Relaxed structures: AgIr on amorphous ZrO2

The learned potential PET-MAD made the oxide and the electrode by melting and quenching. DFT then relaxed the atoms toward forces of 0.1 eV/Å.

A periodic stack of oxide and electrode (Ag39Ir39O84Zr42), relaxed in r2SCAN:
204
Lattice="10.5 0 0 0 10.5 0 0 0 27.1866" pbc="T T T"
Zr 2.018 2.575 0.076
Zr 2.129 8.105 0.093
O 0.485 9.208 0.141
Zr 9.77 0.203 0.386
Zr 9.83 5.53 0.537
Zr 7.503 3.11 0.595
O 3.336 4.141 0.627
O 1.041 6.54 0.907
O 3.328 1.279 1.044
O 3.692 6.656 0.983
O 5.833 9.766 1.034
O 0.841 3.971 1.248
O 6.357 7.191 1.341
O 0.742 1.386 1.49
O 3.104 9.164 1.503
O 6.044 1.836 1.609
O 6.016 4.46 1.598
O 8.519 9.377 1.591
O 8.628 1.563 1.721
O 8.701 4.315 1.915
Zr 2.337 5.309 2.037
O 9.2 6.746 2.205
Zr 4.682 8.071 2.306
Zr 7.09 0.133 2.51
Zr 2.336 0.375 2.59
Zr 10.232 2.771 2.823
Zr 7.367 5.942 2.754
Zr 5.418 3.17 3.209
O 0.82 9.349 3.237
O 3.628 4.362 3.344
O 2.915 6.945 3.438
Zr 9.501 8.379 3.394
O 3.888 1.764 3.582
O 5.522 6.674 3.625
O 5.779 9.305 3.624
O 0.723 4.435 3.727
O 1.382 1.784 3.906
O 7.004 4.296 4.033
O 3.298 9.789 4.026
O 6.362 1.423 4.139
O 8.356 9.963 4.134
O 7.876 7.306 4.311
O 9.375 1.973 4.518
O 0.261 7.184 4.752
Zr 1.999 8.352 4.87
Zr 4.628 0.432 5.03
Zr 2.785 3.134 5.042
Zr 4.187 5.851 4.992
O 4.851 3.807 5.332
Zr 6.271 8.061 5.353
Zr 0.332 5.238 5.589
O 4.09 7.885 5.639
Zr 7.84 0.905 5.686
O 2.467 5.173 5.726
Zr 0.479 1.213 5.793
O 1.354 9.905 5.917
O 3.347 1.513 6.115
Zr 7.032 4.362 6.119
O 8.957 4.85 6.07
O 5.97 6.147 6.141
O 6.21 10.063 6.102
O 1.017 3.138 6.165
O 7.038 2.454 6.635
O 9.405 0.603 6.831
Ag 1.264 7.082 8.005
Ag 2.201 9.719 8.129
Ag 4.26 7.515 8.389
Ag 10.331 1.907 8.657
Ag 7.105 8.262 8.665
Ag 4.967 10.188 8.729
Ag 3.048 1.986 8.818
Ag 10.191 4.869 8.787
Ag 5.758 2.395 8.856
Ag 5.738 5.155 9.075
Ag 9.922 9.288 9.17
Ag 7.653 0.476 9.479
Ag 2.8 5.318 9.542
Ag 8.031 3.498 9.877
Ag 1.507 0.477 10.427
Ag 7.88 6.234 10.423
Ag 0.103 6.921 10.521
Ag 2.538 8.222 10.517
Ag 1.221 3.352 10.581
Ir 5.283 8.364 10.885
Ir 4.377 3.268 11.069
Ag 9.524 1.634 11.191
Ir 4.284 0.431 11.262
Ir 7.937 8.955 11.325
Ir 4.692 5.881 11.523
Ir 6.647 1.704 11.786
Ag 9.743 4.732 11.944
Ir 10.472 9.343 11.973
Ir 6.539 4.235 12.232
Ir 2.654 4.767 12.505
Ir 2.667 2.041 12.562
Ir 6.566 7.192 12.782
Ir 2.421 9.852 12.844
Ir 6.036 9.719 12.876
Ir 9.174 7.321 12.963
Ir 1.34 7.356 13.045
Ir 8.461 0.171 13.287
Ir 3.973 7.76 13.297
Ir 0.438 0.945 13.441
Ir 8.511 2.825 13.536
Ir 4.899 1.393 13.65
Ag 0.676 3.632 14.065
Ir 7.968 5.339 14.177
Ir 5.198 5.473 14.229
Ir 3.427 3.453 14.635
Ir 6.248 3.189 14.661
Ir 10.201 9.202 14.651
Ir 2.588 5.932 14.847
Ir 7.661 8.614 14.8
Ir 2.619 0.889 14.932
Ir 10.425 6.194 14.92
Ir 4.591 9.724 15.069
Ir 2.232 8.554 15.209
Ir 6.845 0.526 15.346
Ir 9.373 1.337 15.497
Ir 4.607 7.256 15.897
Ir 9.198 3.992 15.966
Ir 4.728 1.729 16.296
Ir 8.273 6.786 16.348
Ir 6.502 5.039 16.431
Ag 1.464 2.799 16.606
Ir 7.432 2.449 16.923
Ag 0.975 0.092 16.96
Ag 3.55 4.596 17.175
Ag 0.119 7.969 17.154
Ag 6.33 8.764 17.35
Ag 0.585 5.214 17.577
Ag 8.602 10.206 17.574
Ag 3.62 9.672 17.654
Ag 2.635 7.121 17.873
Ag 9.862 2.212 18.288
Ag 3.297 1.771 18.536
Ag 5.366 6.445 18.526
Ag 6.025 0.733 18.62
Ag 8.307 4.71 18.552
Ag 5.585 3.527 18.661
Ag 8.412 7.664 18.953
Ag 0.09 9.694 19.339
O 2.346 0.909 20.432
O 10.097 6.881 20.638
O 3.169 7.661 20.771
O 1.737 4.488 20.852
O 7.245 1.314 21.033
O 10.236 2.695 21.02
O 6.95 7.244 20.972
O 4.908 5.195 21.066
O 8.387 4.497 21.155
O 4.89 10.255 21.186
Zr 2.895 9.533 21.293
Zr 1.701 2.401 21.455
Zr 10.307 5.126 21.521
Zr 3.103 5.816 21.52
O 0.893 9.494 21.451
Zr 6.695 5.479 21.839
Zr 6.393 8.964 21.822
Zr 8.46 2.489 21.952
Zr 5.471 1.525 22.147
O 3.669 2.624 22.13
Zr 10.184 8.127 22.202
O 8.441 9.138 22.299
O 6.559 3.3 22.521
O 1.304 6.676 22.684
O 5.152 7.995 23.026
O 9.233 6.399 23.119
O 6.571 0.048 23.266
O 0.383 4.154 23.276
O 3.091 4.967 23.429
O 2.98 9.629 23.351
O 1.607 1.736 23.488
O 9.132 1.485 23.679
O 6.537 5.591 23.837
O 5.101 2.031 24.104
O 10.438 9.379 24.134
Zr 3.312 3.011 24.187
Zr 8.339 10.063 24.179
O 8.429 3.902 24.274
Zr 1.451 5.696 24.451
Zr 1.541 10.481 24.621
Zr 6.412 3.563 24.666
O 7.68 8.173 24.835
Zr 4.29 8.417 24.778
Zr 10.138 2.996 24.881
Zr 8.263 6.15 24.867
O 4.604 4.255 25.439
O 1.664 3.722 25.491
O 2.642 7.035 25.47
O 10.237 5.553 25.631
O 5.468 9.787 25.716
O 3.277 1.667 25.814
O 2.806 9.528 25.914
O 0.47 1.256 26.01
O 5.42 7.21 26.089
O 6.474 2.104 26.28
O 8.284 10.267 26.269
O 6.991 4.728 26.401
O 9.292 3.26 26.756
Zr 4.961 0.847 26.897
O 8.449 6.872 26.872
Zr 7.061 8.45 26.877
Zr 5.02 5.396 27.066

A periodic stack of oxide and electrode (Ag39Ir39O84Zr42), relaxed in r2SCAN:
204
Lattice="10.5 0 0 0 10.5 0 0 0 27.7286" pbc="T T T"
Zr 6.653 8.273 0.131
Zr 7.94 1.614 0.412
Zr 4.062 10.303 0.434
Zr 3.714 3.184 0.642
O 0.293 5.116 0.726
O 7.117 10.269 0.865
O 7.324 3.578 0.981
Zr 9.835 6.723 1.143
O 1.837 2.447 1.236
O 5.946 6.467 1.158
O 9.71 2.565 1.357
O 4.92 8.733 1.362
O 2.246 10.043 1.36
O 8.124 8.069 1.67
O 4.645 1.405 1.771
O 2.426 7.297 1.785
O 10.323 10.448 1.878
O 4.096 4.628 1.999
Zr 4.285 6.993 2.355
O 8.714 5.499 2.494
Zr 8.412 9.823 2.539
O 7.753 1.454 2.593
Zr 0.823 1.696 2.764
Zr 8.259 3.505 2.857
Zr 1.643 8.725 2.992
O 10.356 7.568 3.072
Zr 5.751 1.101 3.569
O 3.597 8.524 3.723
O 6.682 9.826 3.719
O 10.087 2.945 3.837
O 6.175 3.211 3.811
O 2.555 2.727 3.914
O 1.416 0.128 3.986
Zr 4.074 4.226 3.989
O 5.286 6.082 4.104
O 2.718 5.681 4.222
Zr 9.021 6.442 4.268
O 9.238 9.955 4.448
O 4.188 0.628 4.842
O 8.246 4.458 4.777
O 7.697 7.564 5.237
O 1.468 8.326 5.298
O 6.823 1.246 5.516
O 10.419 5.754 5.501
Zr 3.632 9.238 5.617
Zr 7.515 9.834 5.721
Zr 2.763 2.002 5.793
O 4.455 3.255 5.787
Zr 10.172 3.582 5.802
Zr 0.345 10.17 5.842
Zr 6.77 3.345 5.948
Zr 1.919 6.189 5.915
Zr 5.816 6.824 5.887
O 0.604 1.722 5.97
O 5.628 8.948 6.125
O 1.734 4.068 6.311
O 3.785 7.136 6.31
O 2.389 0.034 6.61
O 8.583 3.028 6.839
O 6.367 5.156 6.765
O 9.152 9.898 6.924
Ag 4.971 0.995 8.262
Ag 1.364 3.774 8.592
Ag 7.985 5.852 8.697
Ag 1.232 6.779 8.674
Ag 3.947 7.599 8.723
Ag 9.351 8.347 8.652
Ag 2.006 9.518 8.726
Ag 9.122 3.2 9.081
Ag 7.572 0.398 9.3
Ag 6.635 8.314 9.267
Ag 6.317 2.932 9.563
Ag 5.613 5.83 10.05
Ir 3.44 2.375 10.187
Ir 10.426 10.48 10.244
Ag 2.819 5.263 10.282
Ir 4.578 9.944 10.377
Ir 10.062 5.609 10.476
Ir 0.754 2.297 10.714
Ir 0.269 8.057 10.938
Ir 2.342 0.343 11.12
Ir 2.79 8.119 11.166
Ir 8.717 1.713 11.446
Ir 7.821 4.409 11.371
Ir 8.212 7.048 11.528
Ir 4.784 3.833 11.651
Ir 6.391 0.155 11.939
Ir 5.683 7.989 11.888
Ir 8.685 9.584 11.863
Ir 10.091 3.868 12.371
Ag 2.317 3.417 12.6
Ir 1.155 6.054 12.604
Ir 3.83 6.199 12.672
Ir 0.209 0.496 12.849
Ir 6.651 2.595 12.762
Ir 3.954 9.668 12.932
Ir 6.378 5.765 13.094
Ir 10.145 8.049 13.381
Ir 4.301 1.579 13.806
Ir 7.534 8.198 13.807
Ir 8.237 0.735 13.915
Ir 8.917 5.826 13.899
Ir 2.219 8.025 13.941
Ir 4.695 4.136 14.265
Ir 2.182 0.218 14.429
Ir 8.625 3.282 14.467
Ir 5.032 7.697 14.468
Ir 5.934 10.172 14.538
Ir 0.554 4.29 14.712
Ir 2.675 5.606 14.853
Ir 0.117 1.808 14.969
Ir 6.423 2.204 15.283
Ir 2.583 2.758 15.277
Ir 6.875 4.875 15.437
Ag 10.288 9.61 15.581
Ag 0.626 6.933 16.181
Ag 8.314 7.498 16.338
Ag 2.806 8.81 16.484
Ag 7.862 0.064 16.584
Ag 4.224 0.807 16.618
Ag 9.371 4.768 16.78
Ag 4.545 6.263 16.823
Ag 5.683 8.843 16.934
Ag 4.883 3.51 17.115
Ag 1.369 0.92 17.292
Ag 2.05 4.546 17.395
Ag 7.65 2.84 17.785
Ag 7.021 5.728 18.157
Ag 0.392 9.014 18.299
Ag 0.036 3.076 18.564
Ag 2.409 7.052 18.606
Ag 6.11 0.599 18.73
Ag 9.254 0.703 18.807
Ag 9.784 6.516 18.79
Ag 7.873 8.717 18.846
Ag 3.157 2.301 18.895
Ag 3.327 9.921 18.945
Ag 5.205 7.63 19.276
Ag 4.365 4.941 19.364
O 0.976 3.473 20.929
O 2.147 6.379 20.89
O 5.109 3.668 21.246
O 3.663 9.387 21.229
O 9.581 6.366 21.251
O 8.306 2.176 21.406
O 7.586 8.623 21.407
Zr 7.791 0.038 21.721
O 9.992 0.093 21.704
Zr 0.662 5.27 21.696
O 5.973 0.899 21.909
Zr 10.244 2.226 21.924
Zr 3.374 7.511 21.943
Zr 6.78 3.338 22.244
O 3.057 1.955 22.267
Zr 4.133 0.31 22.55
Zr 8.261 7.082 22.573
Zr 3.618 3.847 22.656
O 4.485 6.036 22.706
O 7.279 5.211 22.805
O 9.838 3.966 22.897
O 1.858 8.142 23.157
O 1.964 5.045 23.271
Zr 0.437 9.767 23.313
O 9.599 8.307 23.529
O 10.405 1.4 23.847
O 5.328 3.746 23.779
O 4.426 8.895 23.782
O 7.779 10.417 23.814
O 6.665 7.671 23.871
O 2.332 10.451 23.974
O 7.642 2.571 24.109
O 4.887 0.919 24.492
Zr 5.731 6.013 24.459
O 8.963 6.212 24.53
O 3.08 3.261 24.718
Zr 8.905 4.216 24.733
Zr 6.193 9.482 24.864
Zr 2.796 8.363 25.054
O 3.714 6.515 25.186
Zr 8.935 0.955 25.274
Zr 2.676 1.399 25.359
Zr 2.092 5.184 25.367
O 10.455 9.745 25.361
Zr 5.742 2.604 25.473
O 6.977 4.569 25.543
O 1.201 7.108 25.532
O 0.258 4.428 25.646
Zr 9.567 7.764 25.684
O 7.821 8.859 26.087
O 6.978 1.245 26.291
O 9.062 2.817 26.399
O 6.003 6.808 26.359
O 1.117 1.535 26.559
O 5.228 9.416 26.623
O 2.581 9.77 26.563
O 4.032 1.576 26.91
O 5.18 3.847 27.064
O 2.425 4.14 27.117
O 9.322 0.452 27.239
O 8.491 6.419 27.31
Zr 0.401 3.382 27.524
Zr 6.74 5.204 27.543
O 10.467 8.262 27.621
Zr 0.673 10.153 27.58

A periodic stack of oxide and electrode (Ag39Ir39O84Zr42), relaxed in r2SCAN:
204
Lattice="10.5 0 0 0 10.5 0 0 0 27.5267" pbc="T T T"
O 9.122 4.081 0.024
Zr 6.723 6.053 0.042
O 4.086 2.93 0.127
Zr 3.856 8.268 0.127
Zr 8.01 2.296 0.249
Zr 1.784 5.339 0.184
O 0.716 0.772 0.466
O 6.12 1.495 0.807
Zr 2.216 2.111 0.784
O 4.948 6.511 0.757
O 8.592 0.48 0.932
O 6.822 4.125 1.086
O 2.496 7.022 1.248
O 6.816 8.791 1.259
O 8.242 6.451 1.382
O 0.282 5.862 1.622
O 2.034 3.932 1.679
Zr 5.182 3.268 1.829
O 9.593 8.831 1.766
O 3.598 1.008 1.951
Zr 9.142 4.72 2.126
Zr 5.511 10.423 2.113
O 8.996 2.581 2.248
O 4.257 8.752 2.234
Zr 10.151 0.44 2.269
Zr 0.811 7.627 2.546
O 1.234 1.778 2.869
O 4.118 4.638 2.94
Zr 4.251 6.736 2.888
Zr 7.845 7.974 2.881
O 1.24 9.633 2.95
O 6.335 6.619 3.104
O 5.726 1.987 3.245
O 7.02 9.903 3.42
Zr 2.638 0.443 3.751
Zr 1.979 3.806 3.806
O 10.435 4.073 3.81
O 7.841 4.442 3.84
O 2.304 7.023 3.836
O 9.75 7.198 3.835
O 9.305 0.642 4.097
Zr 8.953 2.667 4.428
O 3.189 2.342 4.484
O 4.457 10.445 4.556
O 4.658 6.683 4.932
Zr 6.624 5.76 4.986
O 7.61 8.001 4.968
Zr 5.186 2.389 5.226
Zr 7.604 10.197 5.312
O 7.287 1.756 5.449
O 2.345 4.733 5.511
O 5.634 4.221 5.723
O 2.03 0.025 5.759
Zr 2.759 6.633 5.812
Zr 9.43 7.398 5.894
O 10.28 2.182 6.008
O 8.248 5.827 6.241
O 0.841 7.173 6.243
O 9.408 9.544 6.263
O 6.193 9.751 6.635
Zr 4.206 10.066 6.592
Zr 0.353 0.419 6.676
O 4.655 1.524 6.927
O 3.502 8.191 6.974
Ag 10.408 3.553 7.773
Ag 7.834 4.856 8.157
Ag 6.431 2.37 8.308
Ag 1.064 6.277 8.416
Ag 5.04 4.807 8.744
Ag 7.088 9.474 8.659
Ir 3.066 8.284 8.997
Ag 2.393 0.576 9.205
Ag 9 7.172 9.172
Ag 0.34 9.226 9.414
Ag 2.102 3.772 9.532
Ag 10.13 1.453 9.558
Ir 9.778 4.498 10.155
Ag 5.922 7.445 10.156
Ag 4.797 10.044 10.331
Ag 4.56 2.36 10.365
Ir 3.338 6.093 10.433
Ir 7.181 3.954 10.532
Ag 7.339 1.151 10.587
Ag 8.357 9.17 10.947
Ir 0.8 6.302 11.083
Ir 2.42 8.376 11.3
Ir 1.698 1.867 11.555
Ir 5.344 5.107 11.57
Ag 8.204 6.332 11.654
Ir 8.904 3.026 12.077
Ir 9.739 0.765 12.254
Ir 3.274 3.844 12.32
Ir 0.74 4.001 12.308
Ir 0.033 8.441 12.311
Ir 3.802 0.953 12.728
Ag 6.332 9.924 12.682
Ir 1.564 10.303 12.835
Ag 6.184 2.562 12.861
Ir 2.855 6.503 13.089
Ir 5.537 7.124 13.085
Ir 3.835 8.996 13.432
Ir 0.115 6.24 13.54
Ag 8.194 8.006 13.753
Ag 7.415 5.026 13.891
Ir 4.639 4.943 14.322
Ir 9.828 4 14.513
Ir 10.045 9.973 14.458
Ag 8.279 1.717 14.591
Ir 3.878 2.508 14.609
Ir 2.001 4.465 14.643
Ag 1.048 1.844 14.73
Ir 1.488 8.231 14.684
Ag 5.735 0.512 15.158
Ir 3.804 7.24 15.383
Ir 6.104 8.253 15.426
Ag 3.021 0.111 15.644
Ir 6.135 3.316 15.713
Ir 10.188 6.259 15.972
Ir 8.062 9.744 15.984
Ir 6.001 5.789 16.359
Ir 8.307 4.564 16.64
Ir 10.361 8.726 16.642
Ir 3.739 4.125 16.687
Ir 0.505 3.888 16.811
Ir 2.03 6.028 16.834
Ir 8.058 7.286 16.814
Ag 10.089 1.063 16.968
Ir 2.392 8.548 17.205
Ag 7.424 1.544 17.383
Ag 4.727 1.6 17.712
Ag 2.071 1.769 17.782
Ir 4.288 6.85 17.872
Ag 5.684 9.422 17.861
Ag 6.014 3.934 18.48
Ag 9.877 5.882 18.741
Ag 8.43 9.415 18.68
Ag 9.369 3.079 18.823
Ag 2.017 4.274 19.017
Ag 6.843 6.637 19.056
Ag 0.712 9.886 19.053
Ag 3.451 10.019 19.249
Ag 1.943 7.249 19.504
Zr 6.381 1.228 20.36
O 7.956 0.021 20.585
O 7.749 2.712 20.576
O 5.412 6.429 20.836
O 2.975 4.627 21.056
O 5.029 2.471 21.384
Zr 4.886 4.561 21.444
O 7.708 7.978 21.509
O 1.331 7.017 21.622
O 0.371 10.013 21.59
O 5.425 10.282 21.598
O 0.308 3.027 21.736
O 9.505 5.215 21.838
Zr 5.567 8.185 21.774
Zr 1.168 5.015 21.89
Zr 8.902 9.675 22.123
Zr 8.744 3.24 22.178
O 2.797 0.037 22.353
O 7.017 4.684 22.578
Zr 1.756 8.756 22.634
Zr 1.032 1.342 22.775
Zr 8.22 6.451 22.823
O 3.772 7.932 22.76
O 9.288 1.209 22.923
Zr 4.45 1.169 23.007
O 2.773 2.389 23.134
O 9.74 7.98 23.229
O 6.598 1.937 23.345
O 4.582 4.935 23.469
O 6.304 7.444 23.565
O 1.89 5.034 23.742
O 7.663 9.795 23.763
O 0.956 10.254 24.175
O 8.461 3.364 24.28
Zr 6.256 3.829 24.425
Zr 3.561 6.524 24.395
O 1.776 7.612 24.405
O 0.689 2.685 24.485
Zr 7.993 1.185 24.648
O 9.126 5.832 24.585
O 4.99 0.027 24.7
O 4.523 2.66 24.846
Zr 2.581 3.423 24.977
Zr 10.389 7.354 25.104
Zr 6.236 8.871 25.073
Zr 9.934 3.916 25.674
O 4.551 7.756 25.724
O 6.457 5.129 25.854
O 6.742 2.387 26.011
O 3.108 5.331 26.032
O 9.298 1.844 26.183
Zr 1.166 10.411 26.176
O 7.266 10.354 26.2
O 2.744 1.254 26.291
O 9.981 8.975 26.251
O 0.371 5.842 26.367
O 7.384 7.705 26.373
Zr 4.963 1.309 26.5
O 1.36 3.477 26.772
O 2.151 8.917 26.872
Zr 8.353 9.189 27.516
O 4.804 10.008 27.498

A periodic stack of oxide and electrode (Ag39Ir39O84Zr42), relaxed in r2SCAN:
204
Lattice="10.5 0 0 0 10.5 0 0 0 27.5454" pbc="T T T"
O 5.132 2.298 0.037
Zr 7.682 5.467 0.283
Zr 9.551 8.757 0.262
Zr 4.24 7.13 0.406
O 5.487 8.784 0.464
O 3.2 0.215 0.582
Zr 10.491 3.752 0.597
O 9.115 2.05 0.686
O 1.745 2.436 0.876
Zr 7.05 2.086 1.043
O 8.05 7.455 1.045
O 2.523 8.016 1.033
O 1.453 4.955 1.108
O 5.821 6.038 1.068
O 0.589 10.194 1.112
O 0.023 7.582 1.604
O 5.95 0.526 1.659
O 6.964 4.013 1.727
O 9.149 5.069 1.813
O 8.56 9.865 1.796
O 3.879 3.767 1.893
Zr 6.645 9.166 2.181
Zr 2.516 9.695 2.229
Zr 1.678 6.462 2.356
Zr 9.914 0.894 2.523
O 3.857 6.582 2.56
O 10.437 2.959 2.716
Zr 5.233 4.928 2.762
O 8.001 1.797 3.029
Zr 2.229 2.836 3.026
Zr 9.014 6.993 2.97
O 4.37 9.313 3.156
O 1.444 0.675 3.3
Zr 8.446 3.79 3.414
O 6.961 7.656 3.489
O 3.835 1.744 3.583
O 2.363 4.718 3.809
O 0.292 6.269 3.773
O 1.994 8.264 3.759
O 6.293 3.687 4.018
O 6.789 10.221 4.118
O 8.336 5.56 4.388
Zr 3.992 7.467 4.536
O 9.312 8.26 4.538
Zr 4.744 0.382 4.647
O 9.772 0.633 4.551
O 4.983 5.692 4.731
O 1.495 2.697 5.122
Zr 7.88 1.175 5.207
O 8.647 3.159 5.385
Zr 0.66 7.633 5.402
Zr 1.21 0.643 5.505
Zr 7.381 8.468 5.467
O 5.254 8.586 5.646
O 3.094 0.038 5.652
O 5.869 1.733 5.795
Zr 1.914 4.612 5.79
O 2.549 6.723 5.764
Zr 5.448 3.837 5.879
O 0.141 5.756 6.332
O 0.701 9.369 6.319
Zr 8.605 5.209 6.411
O 7.902 10.126 6.477
O 3.601 4.032 6.583
O 7.93 7.021 6.704
O 6.814 4.471 7.086
Ag 4.652 8.511 7.867
Ag 10.405 3.123 7.958
Ag 10.369 0.416 8.595
Ag 7.884 1.762 8.669
Ag 7.213 9.533 8.671
Ag 4.856 0.787 8.77
Ag 2.106 1.97 9.126
Ag 2.398 9.71 9.12
Ag 1.913 4.72 9.435
Ag 7.225 4.413 9.468
Ag 9.82 5.541 9.51
Ag 10.346 8.268 9.501
Ag 4.515 3.369 9.704
Ag 4.983 6.283 9.655
Ag 7.601 7.228 10.18
Ag 9.603 2.986 10.537
Ag 2.387 7.365 10.549
Ag 5.107 9.047 10.455
Ag 8.74 10.29 10.799
Ag 6.419 1.748 10.97
Ir 3.38 0.784 11.244
Ir 3.506 5.055 11.635
Ir 1.015 9.692 11.679
Ir 1.712 3.018 11.892
Ir 6.096 4.576 11.99
Ir 8.604 5.265 12.024
Ir 0.797 5.641 12.089
Ir 9.543 7.93 12.172
Ir 4.863 7.023 12.475
Ir 7.004 8.666 12.501
Ir 10.133 1.373 12.622
Ir 4.261 2.759 12.694
Ir 3.338 9.073 12.678
Ir 5.306 0.207 13.005
Ir 8.015 2.937 12.981
Ir 7.878 0.363 13.447
Ir 2.013 0.961 13.427
Ir 10.356 3.809 13.647
Ir 1.248 7.784 13.579
Ir 7.01 6.356 13.785
Ir 2.459 4.618 13.94
Ir 9.651 6.231 14.142
Ir 10.454 9.92 14.193
Ir 6.169 2.138 14.505
Ir 5.174 4.586 14.464
Ir 3.427 7.016 14.649
Ir 8.324 8.488 14.702
Ir 5.596 8.611 14.714
Ir 3.367 9.997 15.079
Ir 3.449 2.358 15.151
Ag 9.194 1.872 15.434
Ag 7.983 4.33 15.554
Ir 1.085 3.424 15.8
Ir 1.166 6.204 15.755
Ir 1.29 0.868 15.934
Ir 1.434 8.701 16.122
Ir 5.383 0.398 16.229
Ir 3.398 4.94 16.319
Ag 6.133 6.294 16.515
Ir 9.548 9.798 16.592
Ir 5.474 3.237 16.738
Ir 7.092 9.153 16.826
Ag 9.026 6.835 16.852
Ag 4.135 8.064 17.277
Ag 7.565 1.496 17.649
Ag 3.115 0.149 17.921
Ag 10.449 4.677 17.948
Ag 2.8 2.884 18.036
Ag 10.358 1.802 18.09
Ag 7.543 4.481 18.342
Ag 1.878 6.737 18.397
Ag 4.551 5.252 18.72
Ag 0.759 9.465 18.716
Ag 5.601 10.142 18.909
Ag 6.782 7.431 18.951
Ag 8.447 9.754 19.201
Ag 5.541 2.571 19.329
Ag 9.625 7.09 19.507
O 8.25 4.982 20.71
O 3.271 2.115 20.931
O 4.716 9 20.897
O 0.765 9.896 20.927
O 2.398 7.328 21.001
O 0.931 4.354 21.125
O 4.342 5.304 21.137
O 6.331 7.103 21.309
Zr 2.813 3.947 21.418
Zr 3.971 0.317 21.464
O 6.202 3.045 21.601
Zr 6.507 5.07 21.71
Zr 0.713 7.948 21.734
O 8.273 10.442 21.687
O 9.216 2.441 21.876
Zr 4.179 7.246 21.925
Zr 6.724 9.046 21.948
Zr 9.666 4.549 22.063
Zr 10.321 0.591 22.22
O 5.788 0.421 22.321
Zr 7.406 1.761 22.534
O 2.989 10.057 22.919
O 10.331 6.441 23.005
O 1.175 1.749 23.1
O 7.768 4.83 23.269
O 0.15 9.245 23.261
O 2.864 4.103 23.399
O 5.247 8.41 23.387
O 5.308 5.657 23.611
O 2.877 7.225 23.662
O 7.756 8.467 23.68
O 9.014 0.737 24.104
O 10.151 4.027 24.095
O 7.184 2.436 24.434
Zr 1.423 3.059 24.515
Zr 3.404 9.056 24.576
Zr 9.338 9.277 24.77
Zr 6.567 4.343 24.924
Zr 3.624 5.625 24.909
Zr 10.405 5.882 25.072
Zr 6.373 8.061 25.21
O 1.652 5.093 25.427
O 4.705 3.975 25.538
O 5.11 9.866 25.48
O 4.367 7.433 25.812
O 2.071 9.871 25.761
Zr 8.618 1.794 25.908
O 6.968 6.162 25.94
O 10.264 7.785 25.909
O 2.656 2.181 25.959
O 0.144 2.505 26.239
O 7.879 8.825 26.253
O 9.884 10.479 26.433
O 7.531 3.609 26.702
O 9.607 5.175 26.814
O 7.145 0.875 26.873
Zr 1.365 0.771 26.979
O 3.536 5.458 27.093
Zr 5.072 0.251 27.287
Zr 3.531 3.437 27.405
